Relaxed structures from a DFT study of Ti on La's site in La2O3 (P-3m1)

They can include metastable forms and reference structures, such as a clean host or a free molecule. Learned potentials proposed many of the starting structures, and made any amorphous part.

A periodic cell (La47O72Ti, charge +1), relaxed in r2SCAN:
120
Lattice="0 13.632 0 11.8057 -6.816 0 0 -6.816 -12.2535" pbc="T T T"
O 5.923 -7.966 -11.403
Ti 1.967 -5.677 -11.437
O 9.816 -1.15 -11.403
O 1.967 -1.107 -11.401
O 9.858 -7.966 -11.344
O 0.377 -4.76 -11.293
O 3.556 -4.759 -11.293
O 7.85 -4.563 -11.342
O 11.8 -4.515 -11.339
O 5.881 -1.15 -11.344
O 3.939 2.301 -11.339
O 7.889 2.253 -11.342
O 1.967 6.123 -11.286
La 7.877 -9.099 -10.709
La 5.861 -5.721 -10.667
La 9.838 -5.683 -10.695
La 0.055 -2.287 -10.672
La 3.878 -2.287 -10.672
La 7.862 -2.283 -10.709
La 11.791 -2.214 -10.672
La 5.902 1.133 -10.695
La 9.878 1.095 -10.667
La 1.967 1.152 -10.7
La 3.948 4.602 -10.672
O 9.959 -10.304 -9.274
O 5.78 -3.488 -9.274
O 1.967 3.566 -9.286
O 7.824 -6.812 -9.209
O 9.864 -3.379 -9.213
O 0.006 -0.04 -9.217
O 3.927 -0.04 -9.217
O 7.915 0.004 -9.209
O 5.875 3.437 -9.213
O 4.191 -6.949 -9.088
O 1.967 -3.113 -9.1
O 11.548 -0.133 -9.088
La 9.854 -7.954 -7.696
La 3.921 -4.562 -7.729
La 7.85 -4.561 -7.68
La 11.782 -4.518 -7.693
La 1.967 -1.144 -7.681
La 5.885 -1.138 -7.696
La 9.832 -1.13 -7.67
La 3.957 2.298 -7.693
La 7.89 2.255 -7.68
La 1.967 5.707 -7.743
La 5.907 5.686 -7.67
La 0.013 9.07 -7.729
O 9.829 -5.68 -7.053
O 5.91 1.136 -7.053
O 1.967 1.202 -7.068
O 1.967 7.956 -7.067
O 11.774 -9.105 -7.004
O 5.906 -5.651 -6.977
O 3.965 -2.289 -7.004
O 7.818 -2.305 -7.041
O 9.833 1.165 -6.977
O 0.019 4.532 -7.004
O 3.914 4.532 -7.004
O 7.921 4.512 -7.041
O 1.967 5.706 -5.26
O 9.829 -7.945 -5.246
O 3.919 -4.561 -5.228
O 7.871 -4.542 -5.213
O 11.79 -4.546 -5.235
O 1.967 -1.126 -5.207
O 5.91 -1.129 -5.246
O 9.817 -1.139 -5.19
O 3.949 2.27 -5.235
O 7.868 2.274 -5.213
O 5.923 5.677 -5.19
O 0.014 9.071 -5.228
La 11.787 -9.105 -4.605
La 5.893 -5.672 -4.562
La 9.824 -5.69 -4.593
La 3.953 -2.289 -4.605
La 7.851 -2.275 -4.573
La 5.915 1.126 -4.593
La 9.847 1.144 -4.562
La 1.967 1.154 -4.634
La 7.888 4.541 -4.573
La 0.013 4.564 -4.604
La 3.921 4.564 -4.604
La 1.967 7.946 -4.58
O 11.794 -6.802 -3.055
O 5.872 -3.382 -3.052
O 3.945 0.014 -3.055
O 1.967 3.409 -3.088
O 9.867 3.434 -3.052
O 9.878 -3.449 -3.02
O 7.815 0.011 -3.018
O 5.861 3.367 -3.02
O 0.019 6.786 -3.029
O 3.915 6.786 -3.029
O 7.924 6.827 -3.018
O 1.967 10.272 -3.029
La 11.75 -4.516 -1.69
La 1.967 -1.191 -1.705
La 3.989 2.3 -1.69
La 5.897 -1.129 -1.555
La 1.967 5.685 -1.554
La 9.842 5.687 -1.555
La 7.887 -4.562 -1.528
La 9.852 -1.144 -1.533
La 7.852 2.254 -1.528
La 11.804 2.289 -1.527
La 5.887 5.672 -1.533
La 3.935 9.105 -1.527
O 1.967 1.138 -1.009
O 7.88 -2.283 -0.9
O 3.866 -2.234 -0.852
O 9.84 1.134 -0.887
O -0.001 4.474 -0.853
O 3.934 4.474 -0.853
O 7.86 4.533 -0.9
O 5.899 7.95 -0.887
O 1.967 7.97 -0.888
O 0.068 11.398 -0.852
O 9.901 -5.643 -0.84
O 5.838 1.173 -0.84

A periodic cell (La47O72Ti, net moment 1 μB), relaxed in r2SCAN:
120
Lattice="0 13.632 0 11.8057 -6.816 0 0 -6.816 -12.2535" pbc="T T T"
O 5.916 -7.96 -11.392
O 1.967 -1.116 -11.396
O 9.825 -1.146 -11.396
O 9.861 -7.971 -11.348
Ti 2.025 -5.71 -11.324
O 0.264 -4.693 -11.336
O 3.64 -4.696 -11.319
O 7.853 -4.561 -11.344
O 11.803 -4.518 -11.349
O 5.884 -1.148 -11.349
O 3.938 2.299 -11.344
O 7.897 2.255 -11.343
O 1.956 6.02 -11.321
La 7.879 -9.097 -10.706
La 5.855 -5.705 -10.68
La 9.843 -5.686 -10.698
La 0.056 -2.331 -10.701
La 3.886 -2.297 -10.688
La 7.866 -2.278 -10.705
La 1.966 1.147 -10.701
La 5.906 1.135 -10.698
La 9.919 1.117 -10.695
La 0 4.6 -10.687
La 3.933 4.6 -10.684
O 5.807 -3.468 -9.261
O 1.965 3.531 -9.271
O 9.924 -10.278 -9.248
O 7.843 -6.815 -9.203
O 9.854 -3.393 -9.205
O 0.006 0.003 -9.194
O 3.926 -0.016 -9.209
O 7.882 -0.012 -9.186
O 5.883 3.428 -9.209
O 4.148 -6.932 -9.104
O 1.969 -3.135 -9.094
O 11.576 -0.132 -9.086
La 9.852 -7.954 -7.696
La 3.918 -4.551 -7.735
La 7.858 -4.562 -7.681
La 11.785 -4.529 -7.689
La 1.966 -1.139 -7.686
La 5.896 -1.135 -7.693
La 9.838 -1.129 -7.677
La 3.951 2.291 -7.691
La 7.888 2.256 -7.689
La 1.959 5.707 -7.741
La 5.897 5.686 -7.68
La 0.018 9.077 -7.744
O 1.967 7.96 -7.068
O 11.779 -9.097 -7.008
O 5.902 -5.655 -6.995
O 9.831 -5.681 -7.035
O 3.963 -2.279 -7.007
O 7.831 -2.306 -7.034
O 5.906 1.139 -7.043
O 1.968 1.196 -7.044
O 9.838 1.164 -6.993
O 0.017 4.529 -6.999
O 3.911 4.533 -7.01
O 7.905 4.518 -7.042
O 1.964 5.709 -5.261
O 9.825 -7.949 -5.244
O 3.923 -4.554 -5.241
O 7.868 -4.55 -5.217
O 11.793 -4.549 -5.226
O 1.969 -1.122 -5.213
O 5.917 -1.131 -5.245
O 9.824 -1.133 -5.201
O 3.946 2.269 -5.231
O 7.872 2.271 -5.224
O 5.912 5.679 -5.21
O 0.013 9.08 -5.244
La 11.793 -9.095 -4.599
La 5.89 -5.675 -4.572
La 9.831 -5.689 -4.574
La 3.95 -2.28 -4.599
La 7.865 -2.281 -4.574
La 5.912 1.128 -4.585
La 9.852 1.148 -4.574
La 1.965 1.153 -4.609
La 7.875 4.539 -4.581
La 0.013 4.556 -4.589
La 3.915 4.558 -4.597
La 1.966 7.957 -4.588
O 11.778 -6.831 -3.074
O 5.877 -3.39 -3.053
O 3.971 -0.004 -3.069
O 1.98 3.441 -3.105
O 9.859 3.421 -3.055
O 9.839 -3.425 -3.042
O 7.829 0.009 -3.021
O 5.886 3.382 -3.038
O 0.016 6.811 -3.043
O 3.923 6.802 -3.041
O 7.897 6.814 -3.032
O 1.97 10.249 -3.047
La 1.967 -1.153 -1.653
La 11.787 -4.537 -1.606
La 5.899 -1.13 -1.556
La 3.959 2.284 -1.643
La 1.971 5.691 -1.562
La 9.839 5.677 -1.561
La 7.884 -4.556 -1.537
La 9.846 -1.143 -1.543
La 7.856 2.257 -1.536
La 5.894 5.673 -1.543
La 0.001 9.102 -1.539
La 3.935 9.106 -1.536
O 1.963 1.144 -1.056
O 9.874 -5.666 -0.874
O 7.876 -2.28 -0.894
O 3.885 -2.243 -0.864
O 9.84 1.133 -0.888
O 5.855 1.164 -0.853
O 0.005 4.509 -0.886
O 3.935 4.497 -0.872
O 7.861 4.533 -0.895
O 1.97 7.969 -0.889
O 5.901 7.952 -0.887
O 0.049 11.386 -0.871
